Relaxed structures from a DFT study of O3 adsorbed on Ir(111) precovered with 1.9 (MeCp) per nm²

They can include metastable forms and reference structures, such as a clean host or a free molecule. Learned potentials proposed many of the starting structures, and made any amorphous part.

A slab (C18H21Ir150O3), relaxed in rev-vdW-DF2 with the first 100 atoms held:
192
Lattice="13.643 0 0 -6.8215 11.8152 0 0 0 27.5" pbc="T T F"
Ir 1.364 0.788 6
Ir 4.093 0.788 6
Ir 6.821 0.788 6
Ir 9.55 0.788 6
Ir 12.279 0.788 6
Ir 0 3.151 6
Ir 2.729 3.151 6
Ir 5.457 3.151 6
Ir 8.186 3.151 6
Ir 10.914 3.151 6
Ir -1.364 5.514 6
Ir 1.364 5.514 6
Ir 4.093 5.514 6
Ir 6.822 5.514 6
Ir 9.55 5.514 6
Ir -2.729 7.877 6
Ir 0 7.877 6
Ir 2.729 7.877 6
Ir 5.457 7.877 6
Ir 8.186 7.877 6
Ir -4.093 10.24 6
Ir -1.364 10.24 6
Ir 1.364 10.24 6
Ir 4.093 10.24 6
Ir 6.822 10.24 6
Ir 0 0 8.228
Ir 2.729 0 8.228
Ir 5.457 0 8.228
Ir 8.186 0 8.228
Ir 10.914 0 8.228
Ir -1.364 2.363 8.228
Ir 1.364 2.363 8.228
Ir 4.093 2.363 8.228
Ir 6.822 2.363 8.228
Ir 9.55 2.363 8.228
Ir -2.729 4.726 8.228
Ir 0 4.726 8.228
Ir 2.729 4.726 8.228
Ir 5.457 4.726 8.228
Ir 8.186 4.726 8.228
Ir -4.093 7.089 8.228
Ir -1.364 7.089 8.228
Ir 1.364 7.089 8.228
Ir 4.093 7.089 8.228
Ir 6.821 7.089 8.228
Ir -5.457 9.452 8.228
Ir -2.729 9.452 8.228
Ir 0 9.452 8.228
Ir 2.729 9.452 8.228
Ir 5.457 9.452 8.228
Ir 0 1.575 10.456
Ir 2.729 1.575 10.456
Ir 5.457 1.575 10.456
Ir 8.186 1.575 10.456
Ir 10.914 1.575 10.456
Ir -1.364 3.938 10.456
Ir 1.364 3.938 10.456
Ir 4.093 3.938 10.456
Ir 6.822 3.938 10.456
Ir 9.55 3.938 10.456
Ir -2.729 6.301 10.456
Ir 0 6.301 10.456
Ir 2.729 6.301 10.456
Ir 5.457 6.301 10.456
Ir 8.186 6.301 10.456
Ir -4.093 8.665 10.456
Ir -1.364 8.665 10.456
Ir 1.364 8.665 10.456
Ir 4.093 8.665 10.456
Ir 6.821 8.665 10.456
Ir -5.457 11.027 10.456
Ir -2.729 11.027 10.456
Ir 0 11.027 10.456
Ir 2.729 11.027 10.456
Ir 5.457 11.027 10.456
Ir 1.364 0.788 12.684
Ir 4.093 0.788 12.684
Ir 6.821 0.788 12.684
Ir 9.55 0.788 12.684
Ir 12.279 0.788 12.684
Ir 0 3.151 12.684
Ir 2.729 3.151 12.684
Ir 5.457 3.151 12.684
Ir 8.186 3.151 12.684
Ir 10.914 3.151 12.684
Ir -1.364 5.514 12.684
Ir 1.364 5.514 12.684
Ir 4.093 5.514 12.684
Ir 6.822 5.514 12.684
Ir 9.55 5.514 12.684
Ir -2.729 7.877 12.684
Ir 0 7.877 12.684
Ir 2.729 7.877 12.684
Ir 5.457 7.877 12.684
Ir 8.186 7.877 12.684
Ir -4.093 10.24 12.684
Ir -1.364 10.24 12.684
Ir 1.364 10.24 12.684
Ir 4.093 10.24 12.684
Ir 6.822 10.24 12.684
Ir 8.186 0.009 14.891
Ir 1.385 2.343 14.912
Ir 4.095 2.344 14.935
Ir 6.817 2.364 14.905
Ir 9.534 2.359 14.894
Ir 12.275 2.364 14.87
Ir -2.735 4.739 14.89
Ir -0.001 4.742 14.902
Ir 2.731 4.726 14.885
Ir 5.467 4.719 14.904
Ir 8.162 4.72 14.912
Ir -4.092 7.096 14.891
Ir -1.368 7.088 14.902
Ir 1.349 7.084 14.896
Ir 4.096 7.099 14.899
Ir 6.828 7.108 14.907
Ir -0.008 9.443 14.901
Ir 2.735 9.45 14.896
Ir 5.466 9.454 14.914
Ir -4.056 11.799 14.923
Ir -1.385 11.807 14.944
Ir 4.108 11.813 14.899
Ir 6.829 11.789 14.939
Ir -2.718 9.47 14.953
Ir 8.173 9.463 14.958
Ir -0.068 1.631 17.04
Ir -1.381 3.906 17.046
Ir 4.061 3.98 17.046
Ir 5.453 6.291 17.049
Ir 1.392 8.674 17.037
Ir 0.062 11.01 17.04
Ir 2.711 11.041 17.045
Ir 2.678 1.617 17.141
Ir 10.915 1.598 17.061
Ir 1.369 3.949 17.065
Ir 9.568 3.945 17.053
Ir -2.755 6.275 17.141
Ir 2.731 6.283 17.059
Ir 8.191 6.308 17.067
Ir -4.131 8.627 17.058
Ir 4.064 8.632 17.136
Ir -5.437 11.1 17.142
Ir 5.466 1.602 17.205
Ir 8.216 1.569 17.16
Ir -1.343 8.625 17.213
Ir -2.674 10.998 17.195
Ir 6.834 3.966 17.273
Ir 0.016 6.264 17.272
Ir 6.825 8.652 17.308
Ir 5.444 11.045 17.257
O 2.335 1.131 19.028
O -2.574 10.937 18.98
O -5.127 11.684 19.035
C 6.328 1.281 19.236
C 7.709 1.861 19.216
C -2.28 6.547 19.203
C -2.065 8.031 19.227
C 4.481 8.844 19.208
C 5.344 2.32 19.281
C 7.475 3.348 19.268
C 6.064 3.623 19.307
C -0.89 5.978 19.26
C 0.077 7.037 19.315
C -0.663 8.33 19.289
C 5.896 8.34 19.284
C 6.806 9.447 19.349
C 4.621 10.332 19.255
C 5.998 10.703 19.334
H 6.122 0.269 19.592
H -2.827 8.725 19.59
H 3.806 10.961 19.615
H 4.34 2.185 19.686
H 8.23 4.012 19.693
H 5.619 4.516 19.747
H -0.714 4.977 19.661
H 6.11 7.352 19.699
H -0.257 9.248 19.716
H 1.062 6.939 19.767
H 7.796 9.418 19.805
H 6.365 11.623 19.784
H 9.362 6.408 20.029
H 3.396 7.149 20.007
H 2.496 8.69 20.045
H 8.744 0.197 20.122
H 9.705 1.699 20.058
H 10.298 4.89 20.092
C 8.694 1.292 20.218
C -3.278 5.984 20.195
C 3.489 8.233 20.175
H 8.376 1.533 21.249
H -2.965 6.217 21.23
H 3.814 8.4 21.219

A slab (C18H21Ir150O3), relaxed in rev-vdW-DF2 with the first 100 atoms held:
192
Lattice="13.643 0 0 -6.8215 11.8152 0 0 0 27.5" pbc="T T F"
Ir 1.364 0.788 6
Ir 4.093 0.788 6
Ir 6.821 0.788 6
Ir 9.55 0.788 6
Ir 12.279 0.788 6
Ir 0 3.151 6
Ir 2.729 3.151 6
Ir 5.457 3.151 6
Ir 8.186 3.151 6
Ir 10.914 3.151 6
Ir -1.364 5.514 6
Ir 1.364 5.514 6
Ir 4.093 5.514 6
Ir 6.822 5.514 6
Ir 9.55 5.514 6
Ir -2.729 7.877 6
Ir 0 7.877 6
Ir 2.729 7.877 6
Ir 5.457 7.877 6
Ir 8.186 7.877 6
Ir -4.093 10.24 6
Ir -1.364 10.24 6
Ir 1.364 10.24 6
Ir 4.093 10.24 6
Ir 6.822 10.24 6
Ir 0 0 8.228
Ir 2.729 0 8.228
Ir 5.457 0 8.228
Ir 8.186 0 8.228
Ir 10.914 0 8.228
Ir -1.364 2.363 8.228
Ir 1.364 2.363 8.228
Ir 4.093 2.363 8.228
Ir 6.822 2.363 8.228
Ir 9.55 2.363 8.228
Ir -2.729 4.726 8.228
Ir 0 4.726 8.228
Ir 2.729 4.726 8.228
Ir 5.457 4.726 8.228
Ir 8.186 4.726 8.228
Ir -4.093 7.089 8.228
Ir -1.364 7.089 8.228
Ir 1.364 7.089 8.228
Ir 4.093 7.089 8.228
Ir 6.821 7.089 8.228
Ir -5.457 9.452 8.228
Ir -2.729 9.452 8.228
Ir 0 9.452 8.228
Ir 2.729 9.452 8.228
Ir 5.457 9.452 8.228
Ir 0 1.575 10.456
Ir 2.729 1.575 10.456
Ir 5.457 1.575 10.456
Ir 8.186 1.575 10.456
Ir 10.914 1.575 10.456
Ir -1.364 3.938 10.456
Ir 1.364 3.938 10.456
Ir 4.093 3.938 10.456
Ir 6.822 3.938 10.456
Ir 9.55 3.938 10.456
Ir -2.729 6.301 10.456
Ir 0 6.301 10.456
Ir 2.729 6.301 10.456
Ir 5.457 6.301 10.456
Ir 8.186 6.301 10.456
Ir -4.093 8.665 10.456
Ir -1.364 8.665 10.456
Ir 1.364 8.665 10.456
Ir 4.093 8.665 10.456
Ir 6.821 8.665 10.456
Ir -5.457 11.027 10.456
Ir -2.729 11.027 10.456
Ir 0 11.027 10.456
Ir 2.729 11.027 10.456
Ir 5.457 11.027 10.456
Ir 1.364 0.788 12.684
Ir 4.093 0.788 12.684
Ir 6.821 0.788 12.684
Ir 9.55 0.788 12.684
Ir 12.279 0.788 12.684
Ir 0 3.151 12.684
Ir 2.729 3.151 12.684
Ir 5.457 3.151 12.684
Ir 8.186 3.151 12.684
Ir 10.914 3.151 12.684
Ir -1.364 5.514 12.684
Ir 1.364 5.514 12.684
Ir 4.093 5.514 12.684
Ir 6.822 5.514 12.684
Ir 9.55 5.514 12.684
Ir -2.729 7.877 12.684
Ir 0 7.877 12.684
Ir 2.729 7.877 12.684
Ir 5.457 7.877 12.684
Ir 8.186 7.877 12.684
Ir -4.093 10.24 12.684
Ir -1.364 10.24 12.684
Ir 1.364 10.24 12.684
Ir 4.093 10.24 12.684
Ir 6.822 10.24 12.684
Ir 4.097 2.371 14.838
Ir 2.728 0.017 14.901
Ir 8.182 0.001 14.912
Ir 6.826 2.349 14.928
Ir -1.363 2.363 14.894
Ir 1.367 2.38 14.916
Ir 9.534 2.353 14.906
Ir -2.721 4.719 14.891
Ir 0.002 4.729 14.907
Ir 2.721 4.721 14.915
Ir 5.445 4.747 14.934
Ir 8.18 4.729 14.888
Ir -1.347 7.087 14.907
Ir 1.352 7.084 14.909
Ir 4.101 7.085 14.903
Ir 6.82 7.094 14.908
Ir 9.542 7.082 14.88
Ir 5.472 9.446 14.899
Ir -2.725 9.481 14.915
Ir -0.004 9.463 14.904
Ir 2.726 9.459 14.902
Ir 8.172 9.473 14.934
Ir -6.802 11.805 14.922
Ir 4.086 11.813 14.9
Ir -1.364 11.807 14.956
Ir -0.004 1.546 17.049
Ir 6.849 3.939 17.046
Ir -2.753 6.305 17.041
Ir 2.735 6.317 17.042
Ir -4.065 8.615 17.025
Ir 4.071 8.68 17.04
Ir 2.717 1.623 17.08
Ir 5.427 1.603 17.066
Ir 10.936 1.579 17.055
Ir -1.399 3.928 17.126
Ir 4.086 3.943 17.113
Ir 9.549 3.946 17.061
Ir -1.372 8.657 17.07
Ir 1.365 8.653 17.055
Ir 5.449 11.04 17.063
Ir 8.212 6.277 17.152
Ir 6.828 8.679 17.243
Ir -5.447 11.031 17.188
Ir -2.772 10.97 17.162
Ir 2.764 11.011 17.165
Ir 8.191 1.598 17.267
Ir 1.346 3.941 17.303
Ir -0.012 6.327 17.288
Ir 5.439 6.297 17.279
Ir -0.009 11.007 17.262
O 4.088 2.338 18.456
O -4.802 11.041 19.071
O -3.364 11.02 19.051
C -0.973 4.236 19.18
C 7.717 6.564 19.208
C 7.554 8.057 19.24
C 2.266 11.306 19.22
C 8.862 0.978 19.263
C 7.455 1.265 19.305
C 0.386 3.629 19.277
C -0.738 5.713 19.269
C 0.675 5.967 19.337
C 6.304 6.044 19.265
C 5.377 7.144 19.313
C 6.164 8.408 19.303
C 0.877 10.732 19.265
C -0.101 11.783 19.302
C 1.393 4.653 19.388
H 8.348 8.713 19.608
H 9.628 1.639 19.677
H 7.017 2.164 19.741
H 0.535 2.617 19.662
H 6.093 5.06 19.691
H -1.495 6.392 19.665
H 5.786 9.33 19.744
H 0.703 9.733 19.672
H -1.102 11.687 19.727
H -1.768 3.809 19.803
H 1.114 6.858 19.791
H 4.384 7.098 19.761
H 3.422 5.188 19.926
H 8.795 4.882 20.051
H 9.695 6.417 20.076
H 3.363 9.657 20.089
H 4.252 11.203 20.077
H 3.026 3.475 20.171
C 2.626 4.495 20.233
C 8.698 5.969 20.2
C 3.26 10.746 20.216
H 8.359 6.154 21.237
H 2.366 4.711 21.286
H 2.925 10.946 21.252

A slab (C18H21Ir150O3), relaxed in rev-vdW-DF2 with the first 100 atoms held:
192
Lattice="13.643 0 0 -6.8215 11.8152 0 0 0 27.5" pbc="T T F"
Ir 1.364 0.788 6
Ir 4.093 0.788 6
Ir 6.821 0.788 6
Ir 9.55 0.788 6
Ir 12.279 0.788 6
Ir 0 3.151 6
Ir 2.729 3.151 6
Ir 5.457 3.151 6
Ir 8.186 3.151 6
Ir 10.914 3.151 6
Ir -1.364 5.514 6
Ir 1.364 5.514 6
Ir 4.093 5.514 6
Ir 6.822 5.514 6
Ir 9.55 5.514 6
Ir -2.729 7.877 6
Ir 0 7.877 6
Ir 2.729 7.877 6
Ir 5.457 7.877 6
Ir 8.186 7.877 6
Ir -4.093 10.24 6
Ir -1.364 10.24 6
Ir 1.364 10.24 6
Ir 4.093 10.24 6
Ir 6.822 10.24 6
Ir 0 0 8.228
Ir 2.729 0 8.228
Ir 5.457 0 8.228
Ir 8.186 0 8.228
Ir 10.914 0 8.228
Ir -1.364 2.363 8.228
Ir 1.364 2.363 8.228
Ir 4.093 2.363 8.228
Ir 6.822 2.363 8.228
Ir 9.55 2.363 8.228
Ir -2.729 4.726 8.228
Ir 0 4.726 8.228
Ir 2.729 4.726 8.228
Ir 5.457 4.726 8.228
Ir 8.186 4.726 8.228
Ir -4.093 7.089 8.228
Ir -1.364 7.089 8.228
Ir 1.364 7.089 8.228
Ir 4.093 7.089 8.228
Ir 6.821 7.089 8.228
Ir -5.457 9.452 8.228
Ir -2.729 9.452 8.228
Ir 0 9.452 8.228
Ir 2.729 9.452 8.228
Ir 5.457 9.452 8.228
Ir 0 1.575 10.456
Ir 2.729 1.575 10.456
Ir 5.457 1.575 10.456
Ir 8.186 1.575 10.456
Ir 10.914 1.575 10.456
Ir -1.364 3.938 10.456
Ir 1.364 3.938 10.456
Ir 4.093 3.938 10.456
Ir 6.822 3.938 10.456
Ir 9.55 3.938 10.456
Ir -2.729 6.301 10.456
Ir 0 6.301 10.456
Ir 2.729 6.301 10.456
Ir 5.457 6.301 10.456
Ir 8.186 6.301 10.456
Ir -4.093 8.665 10.456
Ir -1.364 8.665 10.456
Ir 1.364 8.665 10.456
Ir 4.093 8.665 10.456
Ir 6.821 8.665 10.456
Ir -5.457 11.027 10.456
Ir -2.729 11.027 10.456
Ir 0 11.027 10.456
Ir 2.729 11.027 10.456
Ir 5.457 11.027 10.456
Ir 1.364 0.788 12.684
Ir 4.093 0.788 12.684
Ir 6.821 0.788 12.684
Ir 9.55 0.788 12.684
Ir 12.279 0.788 12.684
Ir 0 3.151 12.684
Ir 2.729 3.151 12.684
Ir 5.457 3.151 12.684
Ir 8.186 3.151 12.684
Ir 10.914 3.151 12.684
Ir -1.364 5.514 12.684
Ir 1.364 5.514 12.684
Ir 4.093 5.514 12.684
Ir 6.822 5.514 12.684
Ir 9.55 5.514 12.684
Ir -2.729 7.877 12.684
Ir 0 7.877 12.684
Ir 2.729 7.877 12.684
Ir 5.457 7.877 12.684
Ir 8.186 7.877 12.684
Ir -4.093 10.24 12.684
Ir -1.364 10.24 12.684
Ir 1.364 10.24 12.684
Ir 4.093 10.24 12.684
Ir 6.822 10.24 12.684
Ir 8.186 0.009 14.89
Ir 10.927 0 14.895
Ir 1.385 2.345 14.909
Ir 4.097 2.344 14.937
Ir 6.817 2.364 14.903
Ir 9.533 2.362 14.894
Ir 12.276 2.364 14.866
Ir -2.736 4.741 14.89
Ir -0.001 4.748 14.905
Ir 2.731 4.728 14.884
Ir 5.468 4.718 14.903
Ir 8.161 4.721 14.914
Ir -4.094 7.097 14.892
Ir -1.369 7.089 14.905
Ir 1.351 7.085 14.893
Ir 4.097 7.098 14.899
Ir 6.828 7.112 14.914
Ir -0.008 9.443 14.901
Ir 2.734 9.449 14.897
Ir 5.465 9.454 14.915
Ir -4.058 11.798 14.923
Ir -1.386 11.804 14.939
Ir 6.83 11.788 14.935
Ir -2.722 9.47 14.954
Ir 8.172 9.461 14.96
Ir -0.066 1.635 17.034
Ir -1.383 3.91 17.04
Ir 4.061 3.98 17.047
Ir 5.451 6.292 17.048
Ir 1.392 8.67 17.038
Ir 0.061 11.01 17.036
Ir 2.71 11.041 17.042
Ir 2.676 1.619 17.139
Ir 10.915 1.601 17.057
Ir 9.565 3.95 17.055
Ir 1.372 3.952 17.062
Ir 2.729 6.284 17.061
Ir 8.192 6.309 17.072
Ir -4.138 8.625 17.062
Ir 4.071 8.632 17.133
Ir -5.438 11.098 17.143
Ir 5.466 1.595 17.195
Ir 8.221 1.573 17.152
Ir -2.746 6.271 17.151
Ir -1.345 8.627 17.204
Ir -2.677 10.998 17.194
Ir 5.444 11.053 17.238
Ir 6.827 3.963 17.284
Ir 0.014 6.261 17.306
Ir 6.816 8.652 17.352
O 2.324 1.139 19.027
O -2.583 10.945 18.98
O -5.132 11.69 19.036
C 6.367 1.236 19.224
C 7.732 1.849 19.212
C -2.227 6.573 19.197
C -2.063 8.054 19.233
C 4.486 8.903 19.194
C 5.357 2.249 19.277
C 7.466 3.33 19.272
C 6.048 3.566 19.311
C -0.835 6.014 19.337
C 0.098 7.112 19.326
C -0.669 8.386 19.279
C 4.59 10.384 19.25
C 5.965 10.772 19.322
C 5.893 8.398 19.364
C 6.782 9.525 19.368
H 6.185 0.215 19.567
H -2.842 8.738 19.576
H 3.766 11.014 19.582
H 4.359 2.089 19.686
H -1.246 3.918 19.713
H 8.206 4.005 19.709
H -0.28 9.318 19.692
H 5.579 4.433 19.769
H -3 6.134 19.842
H 5.443 6.349 19.805
H 1.092 7.054 19.774
H 3.707 8.426 19.801
H 7.769 9.518 19.834
H 6.322 11.704 19.756
H 9.733 1.71 20.046
H 0.439 4.401 20.027
H 7.164 6.775 20.039
H 8.783 0.2 20.125
C -0.606 4.735 20.091
C 6.132 7.139 20.142
C 8.726 1.295 20.212
H 8.409 1.541 21.243
H -0.864 4.899 21.154
H 5.924 7.333 21.211

A slab (C18H21Ir150O3), relaxed in rev-vdW-DF2 with the first 100 atoms held:
192
Lattice="13.643 0 0 -6.8215 11.8152 0 0 0 27.5" pbc="T T F"
Ir 1.364 0.788 6
Ir 4.093 0.788 6
Ir 6.821 0.788 6
Ir 9.55 0.788 6
Ir 12.279 0.788 6
Ir 0 3.151 6
Ir 2.729 3.151 6
Ir 5.457 3.151 6
Ir 8.186 3.151 6
Ir 10.914 3.151 6
Ir -1.364 5.514 6
Ir 1.364 5.514 6
Ir 4.093 5.514 6
Ir 6.822 5.514 6
Ir 9.55 5.514 6
Ir -2.729 7.877 6
Ir 0 7.877 6
Ir 2.729 7.877 6
Ir 5.457 7.877 6
Ir 8.186 7.877 6
Ir -4.093 10.24 6
Ir -1.364 10.24 6
Ir 1.364 10.24 6
Ir 4.093 10.24 6
Ir 6.822 10.24 6
Ir 0 0 8.228
Ir 2.729 0 8.228
Ir 5.457 0 8.228
Ir 8.186 0 8.228
Ir 10.914 0 8.228
Ir -1.364 2.363 8.228
Ir 1.364 2.363 8.228
Ir 4.093 2.363 8.228
Ir 6.822 2.363 8.228
Ir 9.55 2.363 8.228
Ir -2.729 4.726 8.228
Ir 0 4.726 8.228
Ir 2.729 4.726 8.228
Ir 5.457 4.726 8.228
Ir 8.186 4.726 8.228
Ir -4.093 7.089 8.228
Ir -1.364 7.089 8.228
Ir 1.364 7.089 8.228
Ir 4.093 7.089 8.228
Ir 6.821 7.089 8.228
Ir -5.457 9.452 8.228
Ir -2.729 9.452 8.228
Ir 0 9.452 8.228
Ir 2.729 9.452 8.228
Ir 5.457 9.452 8.228
Ir 0 1.575 10.456
Ir 2.729 1.575 10.456
Ir 5.457 1.575 10.456
Ir 8.186 1.575 10.456
Ir 10.914 1.575 10.456
Ir -1.364 3.938 10.456
Ir 1.364 3.938 10.456
Ir 4.093 3.938 10.456
Ir 6.822 3.938 10.456
Ir 9.55 3.938 10.456
Ir -2.729 6.301 10.456
Ir 0 6.301 10.456
Ir 2.729 6.301 10.456
Ir 5.457 6.301 10.456
Ir 8.186 6.301 10.456
Ir -4.093 8.665 10.456
Ir -1.364 8.665 10.456
Ir 1.364 8.665 10.456
Ir 4.093 8.665 10.456
Ir 6.821 8.665 10.456
Ir -5.457 11.027 10.456
Ir -2.729 11.027 10.456
Ir 0 11.027 10.456
Ir 2.729 11.027 10.456
Ir 5.457 11.027 10.456
Ir 1.364 0.788 12.684
Ir 4.093 0.788 12.684
Ir 6.821 0.788 12.684
Ir 9.55 0.788 12.684
Ir 12.279 0.788 12.684
Ir 0 3.151 12.684
Ir 2.729 3.151 12.684
Ir 5.457 3.151 12.684
Ir 8.186 3.151 12.684
Ir 10.914 3.151 12.684
Ir -1.364 5.514 12.684
Ir 1.364 5.514 12.684
Ir 4.093 5.514 12.684
Ir 6.822 5.514 12.684
Ir 9.55 5.514 12.684
Ir -2.729 7.877 12.684
Ir 0 7.877 12.684
Ir 2.729 7.877 12.684
Ir 5.457 7.877 12.684
Ir 8.186 7.877 12.684
Ir -4.093 10.24 12.684
Ir -1.364 10.24 12.684
Ir 1.364 10.24 12.684
Ir 4.093 10.24 12.684
Ir 6.822 10.24 12.684
Ir 2.73 0.039 14.926
Ir -1.36 2.37 14.896
Ir 1.388 2.366 14.934
Ir 4.072 2.377 14.945
Ir 6.807 2.378 14.899
Ir 9.55 2.357 14.875
Ir -2.701 4.71 14.903
Ir -0.005 4.729 14.897
Ir 2.732 4.725 14.927
Ir 5.456 4.723 14.904
Ir 8.168 4.709 14.9
Ir -1.338 7.076 14.905
Ir 1.36 7.093 14.922
Ir 4.096 7.099 14.92
Ir 6.809 7.083 14.889
Ir 9.55 7.079 14.875
Ir 0.008 9.444 14.895
Ir 5.436 9.438 14.905
Ir -5.462 9.477 14.903
Ir -2.726 9.475 14.909
Ir 2.73 9.453 14.909
Ir -6.806 11.808 14.933
Ir -1.382 11.808 14.932
Ir 1.376 11.808 14.91
Ir 4.081 11.802 14.901
Ir -0.053 1.547 17.049
Ir -2.758 6.312 17.034
Ir 2.73 6.318 17.026
Ir 8.224 6.307 17.043
Ir -4.101 8.585 17.033
Ir 5.472 11.034 17.047
Ir 5.482 1.543 17.051
Ir 8.193 1.587 17.056
Ir 10.896 1.588 17.061
Ir 9.544 3.918 17.052
Ir 1.334 3.973 17.093
Ir 5.484 6.324 17.125
Ir -1.369 8.671 17.063
Ir 1.34 8.684 17.137
Ir 6.836 8.651 17.062
Ir -0.021 11.04 17.054
Ir 2.707 1.622 17.199
Ir 4.116 3.969 17.244
Ir -5.456 10.975 17.173
Ir -2.74 10.976 17.179
Ir -1.411 3.916 17.295
Ir 6.874 3.928 17.294
Ir -0.028 6.321 17.287
Ir 4.109 8.679 17.28
Ir 2.719 11.076 17.304
O 2.557 1.636 18.98
O -4.806 10.845 19.042
O -3.392 10.865 19.048
C 0.896 4.206 19.163
C 5.509 5.781 19.179
C 1.832 8.97 19.187
C 4.788 3.502 19.305
C -0.462 3.603 19.266
C 4.331 4.86 19.256
C 6.696 4.879 19.273
C 0.669 5.678 19.272
C -0.743 5.945 19.326
C 3.216 8.402 19.265
C 4.175 9.472 19.321
C 2.027 10.449 19.287
C 6.279 3.503 19.365
C -1.468 4.633 19.365
C 3.429 10.77 19.372
H -0.6 2.595 19.665
H 4.192 2.672 19.696
H 1.693 3.728 19.744
H 3.376 5.176 19.675
H 7.648 5.239 19.671
H 1.417 6.348 19.695
H 3.406 7.415 19.687
H 1.247 11.094 19.697
H 5.516 6.672 19.82
H -1.182 6.835 19.781
H 1.059 8.534 19.833
H 5.168 9.386 19.77
H 11.833 0.348 19.869
H 6.682 1.44 19.875
H 10.166 5.251 19.878
H 10.182 1.007 20.04
H 8.089 2.527 20.03
H 10.469 3.502 20.053
C 10.801 0.107 20.168
C 7.001 2.452 20.164
C 10.914 4.5 20.175
H 6.769 2.59 21.237
H -2.495 4.651 21.244
H 3.988 11.652 21.24
